Relaxed point defects in La18Ni12O41 (Cm)

Each is one defect in a periodic cell, named by the atoms that it adds and removes. Nearby atoms may have rearranged, and its site needn't be the most stable one. Unless it was free, the lattice is the bulk crystal's, which may come from another functional.

One interstitial Mg atom (La18MgNi12O41), relaxed in r2SCAN with the lattice free:
72
Lattice="2.3068 0 -7.4753 -6.219 -10.0543 -0.0763 -6.2191 10.0542 -0.0763" pbc="T T T"
O -3.893 -4.17 -7.337
O -3.893 4.175 -7.337
La -9.627 0.002 -7.126
O -8.427 -2.211 -6.884
O -8.427 2.216 -6.884
O -6.6 -5.983 -6.765
O -2.297 -1.66 -6.776
O -2.297 1.664 -6.776
O -6.601 5.987 -6.765
La -6.57 -3.633 -6.263
Ni -0.389 -2.057 -6.334
Ni -0.389 2.061 -6.334
La -6.57 3.638 -6.263
La -6.379 0.002 -6.158
O -4.74 -8.312 -5.736
O -4.817 -1.864 -5.677
O -4.817 1.868 -5.677
O -4.74 8.316 -5.736
La -2.897 -3.632 -5.164
La -2.897 3.636 -5.164
O -8.731 0.002 -5.097
Ni -9.017 -2.012 -5.017
La -3.085 0.002 -5.011
Ni -9.017 2.016 -5.017
O -2.823 -5.958 -4.724
O -2.823 5.962 -4.724
O -0.885 -2.492 -4.458
O -0.885 2.496 -4.458
O -7.131 -1.936 -4.314
O -7.131 1.94 -4.314
O -5.451 -4.206 -4.064
O -5.451 4.21 -4.064
La -5.171 -6.477 -3.759
Ni -5.301 -2.036 -3.798
Ni -5.301 2.04 -3.798
La -5.171 6.481 -3.759
O -5.221 0.002 -3.65
La 1.058 0.002 -3.626
O -3.455 -2.2 -3.332
O -1.514 0.002 -3.333
O -3.455 2.204 -3.332
O -9.69 -1.684 -3.185
O -9.69 1.688 -3.185
Ni -1.578 -2.076 -2.682
Ni -1.578 2.08 -2.682
La -7.731 -3.646 -2.631
La -7.875 0.002 -2.579
La -7.731 3.65 -2.631
O -7.684 -5.974 -2.226
O -7.684 5.978 -2.226
O -5.772 -2.155 -1.932
O -5.772 2.159 -1.932
O -6.008 -8.521 -1.807
O -6.008 8.525 -1.807
O -4.271 -5.968 -1.554
O -4.271 5.972 -1.554
Mg -1.305 0.002 -1.461
La -3.944 -3.631 -1.289
Ni -10.183 -1.973 -1.297
La -4.431 0.002 -1.27
Ni -10.183 1.977 -1.297
La -3.944 3.635 -1.289
O -9.831 0.002 -0.873
O -2.357 -1.522 -0.811
O -2.357 1.527 -0.811
O -8.286 -2.366 -0.744
O -8.286 2.37 -0.744
O -6.709 0.002 -0.326
La -6.474 -6.508 -0.174
La -6.474 6.512 -0.174
Ni -6.464 -2.034 -0.081
Ni -6.464 2.039 -0.081
